Relaxed structures from a DFT study of Sc on Ir's site at the 1/2⟨110⟩ edge dislocation in Ir (Fm-3m)

They can include metastable forms and reference structures, such as a clean host or a free molecule. Learned potentials proposed many of the starting structures, and made any amorphous part.

The defect in the dipole's cell (Ir743Sc), relaxed in PBEsol with the first 502 atoms held:
744
Lattice="42.242 0 0 0.0701 26.5451 2.3458 0 0 9.383" pbc="T T T"
Ir 19.674 1.133 0.743
Ir 2.668 1.22 0.73
Ir 16.853 1.278 0.72
Ir 5.489 1.352 0.706
Ir 8.315 1.439 0.677
Ir 11.181 1.449 0.669
Ir 14.026 1.4 0.69
Ir 28.224 7.383 0.734
Ir 30.926 7.353 0.733
Ir 33.63 7.372 0.733
Ir 36.332 7.435 0.734
Ir 25.526 7.457 0.736
Ir 39.026 7.532 0.736
Ir 22.84 7.565 0.741
Ir 41.702 7.654 0.747
Ir 33.708 0.748 0.805
Ir 36.507 0.834 0.788
Ir 39.303 0.955 0.769
Ir 42.103 1.085 0.75
Ir 20.177 7.7 0.76
Ir 2.107 7.796 0.775
Ir 17.555 7.863 0.803
Ir 4.707 7.96 0.83
Ir 7.276 8.044 0.896
Ir 9.841 8.022 0.949
Ir 12.414 8.031 0.931
Ir 14.977 8.009 0.867
Ir 6.8 3.602 1.431
Ir 9.733 3.622 1.377
Ir 12.665 3.618 1.392
Ir 26.747 3.003 1.547
Ir 23.969 3.109 1.533
Ir 37.836 3.08 1.538
Ir 21.181 3.238 1.515
Ir 40.616 3.198 1.523
Ir 1.162 3.329 1.503
Ir 18.383 3.382 1.49
Ir 3.962 3.468 1.474
Ir 15.565 3.534 1.456
Ir 34.949 9.616 1.505
Ir 37.622 9.698 1.511
Ir 40.283 9.813 1.522
Ir 0.686 9.95 1.541
Ir 40.096 16.521 1.542
Ir 29.52 2.937 1.554
Ir 32.292 2.931 1.555
Ir 35.063 2.984 1.55
Ir 18.97 10.005 1.554
Ir 3.313 10.1 1.57
Ir 5.931 10.223 1.606
Ir 13.737 10.248 1.623
Ir 16.351 10.158 1.589
Ir 8.541 10.271 1.633
Ir 11.137 10.272 1.638
Ir 0.492 16.664 1.564
Ir 3.149 16.787 1.577
Ir 5.818 16.881 1.584
Ir 8.494 16.936 1.588
Ir 11.169 16.945 1.59
Ir 13.844 16.908 1.586
Ir 8.284 5.759 2.011
Ir 11.192 5.761 1.983
Ir 14.15 5.728 2.069
Ir 17.116 5.632 2.23
Ir 5.264 5.703 2.182
Ir 30.916 5.138 2.314
Ir 25.435 5.249 2.306
Ir 28.178 5.171 2.312
Ir 33.652 5.159 2.313
Ir 36.393 5.227 2.308
Ir 39.138 5.327 2.3
Ir 22.684 5.359 2.296
Ir 41.892 5.447 2.288
Ir 19.923 5.49 2.277
Ir 2.424 5.579 2.26
Ir 36.253 11.873 2.282
Ir 38.904 11.98 2.296
Ir 41.544 12.115 2.315
Ir 1.937 12.261 2.339
Ir 38.68 18.671 2.3
Ir 41.312 18.822 2.337
Ir 40.864 25.39 2.347
Ir 1.424 25.523 2.329
Ir 4.221 25.648 2.309
Ir 18.241 25.573 2.321
Ir 7.017 25.749 2.291
Ir 15.44 25.696 2.301
Ir 9.823 25.798 2.282
Ir 12.638 25.779 2.285
Ir 17.726 12.317 2.352
Ir 4.569 12.395 2.368
Ir 15.094 12.433 2.383
Ir 7.204 12.476 2.398
Ir 9.835 12.503 2.415
Ir 12.462 12.49 2.409
Ir 1.739 18.95 2.353
Ir 4.428 19.056 2.357
Ir 7.128 19.131 2.358
Ir 15.235 19.091 2.356
Ir 9.832 19.166 2.358
Ir 12.534 19.152 2.358
Ir 38.052 25.254 2.368
Ir 6.901 1.404 3.036
Ir 12.611 1.437 3.022
Ir 9.741 1.451 3.015
Ir 35.109 0.785 3.143
Ir 37.904 0.892 3.124
Ir 40.702 1.019 3.105
Ir 1.263 1.153 3.086
Ir 18.266 1.205 3.077
Ir 4.078 1.289 3.065
Ir 15.44 1.345 3.052
Ir 26.874 7.415 3.08
Ir 29.575 7.362 3.079
Ir 32.278 7.357 3.079
Ir 34.981 7.399 3.079
Ir 24.181 7.507 3.083
Ir 37.68 7.48 3.08
Ir 21.505 7.63 3.094
Ir 40.367 7.59 3.086
Ir 0.788 7.722 3.104
Ir 18.86 7.777 3.123
Ir 3.413 7.877 3.145
Ir 37.529 14.145 3.074
Ir 40.161 14.284 3.102
Ir 0.554 14.429 3.126
Ir 3.196 14.561 3.144
Ir 16.465 14.604 3.149
Ir 0.226 21.094 3.146
Ir 2.979 21.211 3.135
Ir 5.723 21.307 3.128
Ir 13.938 21.339 3.125
Ir 8.463 21.368 3.123
Ir 11.2 21.38 3.123
Ir 16.264 7.949 3.179
Ir 5.994 8.019 3.209
Ir 13.695 8.034 3.247
Ir 5.849 14.661 3.157
Ir 8.505 14.715 3.168
Ir 11.159 14.723 3.171
Ir 13.813 14.687 3.163
Ir 39.701 20.963 3.17
Ir 8.557 8.041 3.273
Ir 11.129 8.018 3.297
Ir 8.262 3.624 3.741
Ir 11.193 3.619 3.722
Ir 19.783 3.308 3.849
Ir 2.56 3.398 3.836
Ir 5.374 3.54 3.803
Ir 16.979 3.456 3.82
Ir 14.134 3.597 3.773
Ir 33.611 9.59 3.849
Ir 30.906 2.926 3.9
Ir 28.134 2.964 3.897
Ir 33.677 2.951 3.899
Ir 36.449 3.028 3.89
Ir 25.36 3.052 3.886
Ir 39.225 3.137 3.877
Ir 22.576 3.172 3.871
Ir 42.009 3.262 3.859
Ir 36.286 9.652 3.853
Ir 38.954 9.752 3.861
Ir 20.285 9.927 3.886
Ir 41.608 9.879 3.876
Ir 2.001 10.024 3.9
Ir 17.659 10.085 3.916
Ir 4.623 10.17 3.934
Ir 38.783 16.446 3.872
Ir 41.413 16.594 3.9
Ir 1.818 16.728 3.917
Ir 4.482 16.838 3.927
Ir 7.156 16.914 3.933
Ir 9.832 16.946 3.935
Ir 12.507 16.933 3.934
Ir 15.18 16.873 3.929
Ir 40.962 23.214 3.93
Ir 1.507 23.342 3.911
Ir 4.286 23.459 3.897
Ir 7.058 23.548 3.886
Ir 15.374 23.501 3.892
Ir 9.83 23.593 3.882
Ir 12.601 23.575 3.884
Ir 15.043 10.213 3.953
Ir 7.238 10.257 3.968
Ir 9.84 10.274 3.984
Ir 12.435 10.265 3.979
Ir 38.165 23.075 3.957
Ir 9.744 5.763 4.33
Ir 6.777 5.737 4.43
Ir 12.648 5.752 4.35
Ir 15.676 5.691 4.517
Ir 24.061 5.301 4.647
Ir 37.765 5.274 4.65
Ir 21.305 5.423 4.634
Ir 40.514 5.385 4.641
Ir 1.031 5.513 4.623
Ir 3.833 5.646 4.58
Ir 18.526 5.561 4.604
Ir 37.58 11.921 4.634
Ir 5.619 25.703 4.646
Ir 14.04 25.745 4.637
Ir 8.418 25.781 4.63
Ir 11.232 25.798 4.628
Ir 29.547 5.148 4.66
Ir 32.284 5.142 4.66
Ir 26.807 5.205 4.655
Ir 35.022 5.188 4.657
Ir 40.225 12.045 4.651
Ir 0.62 12.187 4.672
Ir 3.253 12.332 4.699
Ir 5.886 12.443 4.729
Ir 16.41 12.382 4.713
Ir 13.778 12.468 4.744
Ir 39.99 18.75 4.668
Ir 0.401 18.888 4.692
Ir 3.081 19.006 4.701
Ir 5.777 19.098 4.703
Ir 13.885 19.127 4.703
Ir 8.48 19.154 4.704
Ir 11.183 19.165 4.704
Ir 36.641 25.188 4.726
Ir 39.46 25.323 4.703
Ir 42.266 25.457 4.684
Ir 2.823 25.587 4.665
Ir 16.84 25.638 4.656
Ir 8.52 12.495 4.755
Ir 11.148 12.501 4.761
Ir 19.675 1.132 5.434
Ir 42.103 1.085 5.442
Ir 2.668 1.22 5.422
Ir 16.853 1.279 5.411
Ir 5.489 1.353 5.398
Ir 8.315 1.439 5.369
Ir 11.181 1.449 5.36
Ir 14.027 1.4 5.381
Ir 28.224 7.383 5.425
Ir 30.926 7.353 5.424
Ir 33.63 7.372 5.425
Ir 36.332 7.435 5.425
Ir 25.526 7.457 5.427
Ir 39.026 7.532 5.428
Ir 22.84 7.565 5.433
Ir 41.702 7.653 5.439
Ir 38.845 14.211 5.434
Ir 33.708 0.748 5.496
Ir 36.507 0.834 5.479
Ir 39.303 0.955 5.46
Ir 20.177 7.7 5.451
Ir 2.107 7.796 5.467
Ir 17.555 7.863 5.494
Ir 4.706 7.96 5.521
Ir 41.478 14.357 5.46
Ir 1.874 14.498 5.481
Ir 4.521 14.617 5.497
Ir 7.177 14.694 5.509
Ir 9.832 14.725 5.517
Ir 12.485 14.711 5.514
Ir 15.139 14.652 5.502
Ir 38.296 20.897 5.538
Ir 41.089 21.03 5.501
Ir 1.604 21.155 5.486
Ir 4.352 21.263 5.477
Ir 7.094 21.343 5.471
Ir 15.309 21.3 5.474
Ir 9.832 21.38 5.468
Ir 12.568 21.366 5.469
Ir 7.276 8.044 5.588
Ir 9.841 8.022 5.641
Ir 12.414 8.031 5.622
Ir 14.977 8.009 5.559
Ir 15.564 3.534 6.148
Ir 6.8 3.602 6.122
Ir 9.733 3.622 6.068
Ir 12.665 3.618 6.084
Ir 29.52 2.937 6.245
Ir 32.292 2.931 6.246
Ir 26.747 3.003 6.238
Ir 35.063 2.984 6.241
Ir 23.969 3.109 6.225
Ir 37.836 3.08 6.229
Ir 21.181 3.238 6.207
Ir 40.616 3.198 6.214
Ir 1.162 3.329 6.194
Ir 18.384 3.381 6.181
Ir 3.962 3.468 6.166
Ir 34.949 9.616 6.197
Ir 37.622 9.698 6.203
Ir 40.283 9.813 6.213
Ir 0.686 9.95 6.232
Ir 18.97 10.005 6.245
Ir 40.096 16.521 6.234
Ir 2.897 23.403 6.249
Ir 16.763 23.449 6.244
Ir 5.673 23.508 6.236
Ir 13.988 23.544 6.232
Ir 8.444 23.577 6.229
Ir 11.215 23.592 6.228
Ir 3.313 10.1 6.262
Ir 5.931 10.223 6.298
Ir 13.737 10.248 6.314
Ir 16.351 10.158 6.28
Ir 8.541 10.271 6.324
Ir 11.137 10.272 6.33
Ir 0.492 16.664 6.256
Ir 3.149 16.787 6.269
Ir 5.818 16.881 6.276
Ir 8.494 16.936 6.28
Ir 11.169 16.945 6.281
Ir 13.844 16.908 6.277
Ir 39.565 23.145 6.288
Ir 0.115 23.28 6.266
Ir 8.284 5.759 6.702
Ir 11.192 5.761 6.675
Ir 14.15 5.728 6.76
Ir 17.116 5.632 6.922
Ir 5.264 5.703 6.873
Ir 30.916 5.138 7.006
Ir 25.435 5.249 6.998
Ir 28.178 5.17 7.004
Ir 33.652 5.159 7.005
Ir 36.393 5.227 7
Ir 39.138 5.327 6.992
Ir 22.684 5.359 6.987
Ir 41.892 5.447 6.98
Ir 19.923 5.49 6.968
Ir 2.424 5.579 6.952
Ir 36.253 11.873 6.973
Ir 38.904 11.98 6.988
Ir 41.544 12.115 7.006
Ir 1.936 12.261 7.031
Ir 17.726 12.317 7.043
Ir 38.68 18.671 6.992
Ir 41.312 18.822 7.029
Ir 1.739 18.95 7.044
Ir 4.428 19.056 7.048
Ir 7.128 19.131 7.049
Ir 15.235 19.091 7.048
Ir 9.832 19.166 7.05
Ir 12.534 19.152 7.049
Ir 40.864 25.39 7.039
Ir 1.424 25.523 7.02
Ir 4.221 25.648 7.001
Ir 18.241 25.573 7.013
Ir 7.017 25.749 6.983
Ir 15.441 25.696 6.992
Ir 9.823 25.798 6.973
Ir 12.638 25.779 6.977
Ir 4.569 12.395 7.059
Ir 15.094 12.433 7.075
Ir 7.204 12.476 7.089
Ir 9.835 12.503 7.106
Ir 12.462 12.49 7.101
Ir 38.052 25.254 7.06
Ir 15.44 1.345 7.743
Ir 6.901 1.405 7.728
Ir 12.611 1.437 7.714
Ir 9.741 1.451 7.706
Ir 35.109 0.785 7.834
Ir 37.904 0.892 7.816
Ir 40.702 1.019 7.797
Ir 1.264 1.153 7.778
Ir 18.266 1.205 7.769
Ir 4.078 1.289 7.756
Ir 26.874 7.415 7.772
Ir 29.575 7.362 7.77
Ir 32.278 7.357 7.77
Ir 34.981 7.399 7.771
Ir 24.181 7.507 7.775
Ir 37.68 7.48 7.772
Ir 21.505 7.63 7.786
Ir 40.367 7.59 7.777
Ir 0.788 7.722 7.796
Ir 18.86 7.777 7.815
Ir 3.413 7.877 7.837
Ir 37.529 14.145 7.766
Ir 40.161 14.284 7.794
Ir 0.554 14.429 7.817
Ir 3.196 14.561 7.835
Ir 16.465 14.604 7.841
Ir 5.849 14.661 7.849
Ir 0.226 21.094 7.838
Ir 2.979 21.211 7.827
Ir 5.723 21.307 7.819
Ir 13.938 21.339 7.817
Ir 8.463 21.368 7.815
Ir 11.2 21.38 7.814
Ir 16.264 7.949 7.87
Ir 5.994 8.019 7.9
Ir 13.695 8.034 7.938
Ir 8.505 14.715 7.86
Ir 11.159 14.723 7.863
Ir 13.813 14.687 7.855
Ir 39.701 20.963 7.862
Ir 8.558 8.041 7.964
Ir 11.129 8.018 7.988
Ir 8.262 3.625 8.433
Ir 11.194 3.619 8.413
Ir 19.783 3.308 8.541
Ir 2.56 3.398 8.527
Ir 5.374 3.54 8.494
Ir 16.979 3.456 8.511
Ir 14.134 3.597 8.465
Ir 33.611 9.59 8.54
Ir 36.286 9.652 8.545
Ir 30.906 2.926 8.592
Ir 28.134 2.964 8.589
Ir 33.677 2.951 8.591
Ir 36.449 3.028 8.582
Ir 25.359 3.052 8.578
Ir 39.225 3.137 8.568
Ir 22.576 3.172 8.562
Ir 42.009 3.262 8.551
Ir 38.954 9.752 8.553
Ir 20.285 9.927 8.577
Ir 41.608 9.879 8.567
Ir 2.001 10.024 8.591
Ir 17.659 10.085 8.608
Ir 4.623 10.17 8.625
Ir 15.043 10.213 8.644
Ir 38.783 16.446 8.564
Ir 41.413 16.594 8.592
Ir 1.818 16.728 8.609
Ir 4.482 16.838 8.619
Ir 7.156 16.914 8.624
Ir 9.832 16.946 8.627
Ir 12.507 16.933 8.625
Ir 15.18 16.873 8.62
Ir 38.165 23.075 8.649
Ir 40.962 23.214 8.622
Ir 1.507 23.342 8.603
Ir 4.286 23.459 8.588
Ir 7.058 23.548 8.577
Ir 15.374 23.501 8.583
Ir 9.83 23.593 8.574
Ir 12.601 23.575 8.575
Ir 7.238 10.257 8.659
Ir 9.84 10.274 8.675
Ir 12.435 10.265 8.671
Ir 9.744 5.764 9.022
Ir 12.648 5.752 9.041
Ir 6.776 5.737 9.122
Ir 15.676 5.691 9.209
Ir 26.807 5.205 9.347
Ir 35.022 5.188 9.348
Ir 24.061 5.301 9.339
Ir 37.765 5.274 9.342
Ir 21.305 5.423 9.326
Ir 40.515 5.385 9.332
Ir 1.031 5.513 9.315
Ir 3.833 5.646 9.271
Ir 18.526 5.561 9.295
Ir 37.58 11.921 9.326
Ir 40.225 12.045 9.342
Ir 16.84 25.638 9.348
Ir 5.619 25.703 9.337
Ir 14.04 25.745 9.329
Ir 8.418 25.781 9.322
Ir 11.232 25.798 9.319
Ir 29.547 5.148 9.351
Ir 32.284 5.142 9.352
Ir 0.62 12.187 9.363
Ir 3.253 12.332 9.39
Ir 5.886 12.443 9.421
Ir 16.41 12.382 9.404
Ir 8.52 12.495 9.446
Ir 13.777 12.468 9.436
Ir 39.99 18.75 9.36
Ir 0.401 18.888 9.384
Ir 3.081 19.006 9.393
Ir 5.777 19.098 9.395
Ir 13.885 19.127 9.395
Ir 8.48 19.154 9.395
Ir 11.183 19.165 9.395
Ir 36.641 25.188 9.417
Ir 39.46 25.323 9.395
Ir 42.266 25.457 9.375
Ir 2.823 25.587 9.356
Ir 11.148 12.501 9.452
Ir 38.845 14.211 10.126
Ir 41.478 14.357 10.152
Ir 1.874 14.498 10.172
Ir 4.521 14.617 10.188
Ir 7.177 14.694 10.201
Ir 9.832 14.725 10.209
Ir 12.485 14.711 10.206
Ir 15.139 14.652 10.194
Ir 38.296 20.897 10.23
Ir 41.089 21.03 10.192
Ir 1.604 21.155 10.178
Ir 4.352 21.263 10.168
Ir 7.094 21.343 10.162
Ir 15.309 21.3 10.166
Ir 9.832 21.38 10.16
Ir 12.568 21.366 10.161
Ir 2.897 23.403 10.941
Ir 16.763 23.449 10.936
Ir 5.673 23.508 10.928
Ir 13.988 23.544 10.924
Ir 8.444 23.577 10.92
Ir 11.215 23.592 10.92
Ir 39.565 23.145 10.979
Ir 0.115 23.28 10.957
Ir 30.907 0.73 0.816
Ir 28.088 0.765 0.805
Ir 25.285 0.858 0.789
Ir 22.486 0.989 0.766
Ir 29.638 16.273 1.437
Ir 32.243 16.255 1.443
Ir 26.925 9.634 1.504
Ir 29.598 9.582 1.501
Ir 32.273 9.577 1.501
Ir 24.257 9.724 1.513
Ir 21.603 9.851 1.528
Ir 27.04 16.308 1.464
Ir 34.853 16.273 1.469
Ir 24.433 16.405 1.501
Ir 37.47 16.372 1.507
Ir 21.804 16.56 1.54
Ir 19.167 16.707 1.565
Ir 16.511 16.826 1.578
Ir 30.945 18.521 2.116
Ir 28.37 18.484 2.171
Ir 33.526 18.476 2.168
Ir 36.093 18.517 2.237
Ir 28.289 11.824 2.267
Ir 30.941 11.799 2.261
Ir 33.595 11.813 2.268
Ir 25.634 11.893 2.281
Ir 22.988 12.013 2.298
Ir 20.354 12.16 2.321
Ir 25.783 18.536 2.258
Ir 23.215 18.704 2.302
Ir 20.582 18.863 2.341
Ir 21.053 25.431 2.343
Ir 17.919 18.993 2.352
Ir 26.697 25.148 2.399
Ir 29.551 25.102 2.43
Ir 32.406 25.077 2.423
Ir 35.235 25.133 2.396
Ir 23.873 25.281 2.368
Ir 29.628 14.035 3.018
Ir 32.258 14.023 3.018
Ir 34.892 14.054 3.04
Ir 26.687 0.805 3.143
Ir 23.889 0.918 3.122
Ir 21.084 1.059 3.1
Ir 26.999 14.058 3.053
Ir 24.368 14.173 3.072
Ir 21.737 14.321 3.104
Ir 19.106 14.476 3.13
Ir 19.435 21.139 3.146
Ir 16.683 21.255 3.133
Ir 29.493 0.739 3.156
Ir 32.313 0.733 3.157
Ir 36.881 20.833 3.231
Ir 25.017 20.855 3.246
Ir 22.211 21 3.179
Ir 28.088 20.789 3.409
Ir 33.865 20.767 3.408
Ir 30.967 20.763 3.452
Ir 28.261 9.602 3.848
Ir 30.935 9.575 3.845
Ir 25.735 16.335 3.833
Ir 28.347 16.272 3.802
Ir 30.947 16.255 3.787
Ir 33.547 16.254 3.8
Ir 36.162 16.312 3.834
Ir 25.59 9.672 3.854
Ir 22.929 9.785 3.865
Ir 23.114 16.473 3.869
Ir 20.487 16.636 3.901
Ir 17.841 16.771 3.919
Ir 20.948 23.254 3.93
Ir 18.156 23.391 3.907
Ir 26.58 22.948 3.999
Ir 35.338 22.934 3.996
Ir 23.749 23.107 3.968
Ir 29.532 22.927 4.064
Ir 32.42 22.904 4.057
Ir 27.088 18.509 4.531
Ir 29.675 18.512 4.471
Ir 32.247 18.496 4.478
Ir 34.809 18.481 4.545
Ir 29.616 11.804 4.608
Ir 32.268 11.8 4.61
Ir 34.924 11.837 4.62
Ir 24.31 11.946 4.635
Ir 26.961 11.858 4.618
Ir 24.495 18.611 4.613
Ir 37.383 18.586 4.616
Ir 21.668 12.081 4.654
Ir 19.039 12.24 4.681
Ir 21.9 18.785 4.67
Ir 19.255 18.932 4.692
Ir 16.577 19.047 4.7
Ir 25.289 25.205 4.731
Ir 22.459 25.358 4.704
Ir 19.647 25.503 4.678
Ir 28.11 25.109 4.757
Ir 30.978 25.086 4.777
Ir 33.823 25.093 4.757
Ir 28.316 14.044 5.379
Ir 30.944 14.026 5.36
Ir 33.574 14.033 5.373
Ir 25.68 14.116 5.407
Ir 36.211 14.092 5.403
Ir 23.049 14.241 5.432
Ir 30.905 0.73 5.504
Ir 28.089 0.766 5.498
Ir 25.288 0.857 5.479
Ir 22.489 0.986 5.456
Ir 20.422 14.401 5.464
Ir 17.786 14.544 5.486
Ir 20.818 21.07 5.503
Ir 18.059 21.2 5.485
Ir 23.622 20.925 5.554
Ir 26.604 20.808 5.709
Ir 35.394 20.793 5.664
Ir 29.52 20.779 5.778
Ir 32.4 20.758 5.792
Ir 29.649 16.257 6.142
Ir 32.245 16.252 6.139
Ir 26.925 9.634 6.195
Ir 29.599 9.582 6.191
Ir 32.272 9.58 6.193
Ir 24.256 9.724 6.205
Ir 21.605 9.854 6.221
Ir 27.044 16.303 6.166
Ir 34.854 16.273 6.16
Ir 24.423 16.391 6.2
Ir 37.471 16.372 6.198
Ir 21.805 16.558 6.235
Ir 19.166 16.707 6.256
Ir 16.511 16.827 6.27
Ir 25.183 23.007 6.331
Ir 36.759 23.004 6.319
Ir 22.349 23.176 6.291
Ir 19.553 23.325 6.264
Ir 28.046 22.948 6.372
Ir 30.975 22.917 6.412
Ir 33.892 22.901 6.377
Ir 28.377 18.51 6.813
Ir 30.948 18.51 6.807
Ir 25.802 18.516 6.889
Ir 33.528 18.477 6.854
Ir 36.093 18.518 6.927
Ir 28.287 11.82 6.96
Ir 30.938 11.803 6.954
Ir 33.596 11.812 6.96
Ir 25.636 11.89 6.973
Ir 22.989 12.017 6.991
Ir 20.352 12.158 7.012
Ir 23.229 18.703 6.992
Ir 20.586 18.862 7.025
Ir 17.92 18.993 7.043
Ir 21.054 25.43 7.036
Ir 29.542 25.096 7.116
Ir 32.407 25.08 7.114
Ir 35.234 25.132 7.087
Ir 26.7 25.152 7.094
Ir 23.878 25.274 7.058
Ir 29.636 14.018 7.71
Ir 32.261 14.021 7.71
Ir 27 14.082 7.734
Ir 34.893 14.054 7.731
Ir 29.496 0.74 7.85
Ir 32.314 0.735 7.849
Ir 26.687 0.804 7.836
Ir 23.888 0.92 7.814
Ir 21.084 1.058 7.791
Ir 24.359 14.151 7.76
Ir 21.734 14.32 7.796
Ir 19.105 14.475 7.821
Ir 19.44 21.138 7.837
Ir 16.685 21.255 7.825
Ir 36.885 20.833 7.922
Ir 22.211 20.995 7.869
Ir 25.103 20.829 7.969
Ir 28.156 20.838 8.069
Ir 33.871 20.769 8.093
Ir 30.955 20.759 8.154
Ir 28.261 9.603 8.539
Ir 30.935 9.574 8.537
Ir 25.591 9.674 8.546
Ir 25.733 16.321 8.524
Ir 28.338 16.283 8.489
Ir 30.944 16.254 8.479
Ir 33.548 16.251 8.49
Ir 36.162 16.314 8.526
Ir 22.928 9.784 8.557
Ir 23.115 16.472 8.56
Ir 20.486 16.633 8.59
Ir 17.84 16.772 8.61
Ir 23.764 23.089 8.647
Ir 20.952 23.253 8.623
Ir 18.157 23.39 8.6
Ir 26.608 22.946 8.712
Ir 35.341 22.935 8.686
Ir 29.558 22.947 8.762
Ir 32.416 22.904 8.752
Ir 29.659 18.498 9.161
Ir 32.249 18.496 9.173
Ir 34.799 18.48 9.234
Sc 27.067 18.648 9.212
Ir 29.614 11.804 9.302
Ir 32.268 11.799 9.301
Ir 34.924 11.837 9.312
Ir 24.31 11.945 9.329
Ir 26.961 11.863 9.311
Ir 21.668 12.083 9.347
Ir 24.494 18.581 9.327
Ir 37.379 18.587 9.308
Ir 19.038 12.239 9.373
Ir 21.889 18.787 9.359
Ir 19.265 18.932 9.384
Ir 16.581 19.047 9.392
Ir 33.824 25.092 9.449
Ir 25.289 25.209 9.417
Ir 22.465 25.353 9.39
Ir 19.647 25.503 9.369
Ir 28.118 25.114 9.453
Ir 30.985 25.095 9.47
Ir 30.942 14.026 10.053
Ir 33.573 14.034 10.065
Ir 25.684 14.121 10.096
Ir 28.315 14.053 10.066
Ir 36.21 14.092 10.094
Ir 23.053 14.245 10.125
Ir 20.422 14.401 10.155
Ir 17.786 14.544 10.177
Ir 23.619 20.92 10.232
Ir 20.819 21.073 10.198
Ir 18.059 21.2 10.176
Ir 35.394 20.792 10.353
Ir 29.481 20.758 10.471
Ir 32.419 20.76 10.476
Ir 26.587 20.884 10.474
Ir 25.134 23.041 11.017
Ir 36.757 23.004 11.011
Ir 22.348 23.178 10.979
Ir 19.552 23.325 10.956
Ir 30.963 22.904 11.105
Ir 33.897 22.902 11.067
Ir 28.102 22.951 11.084
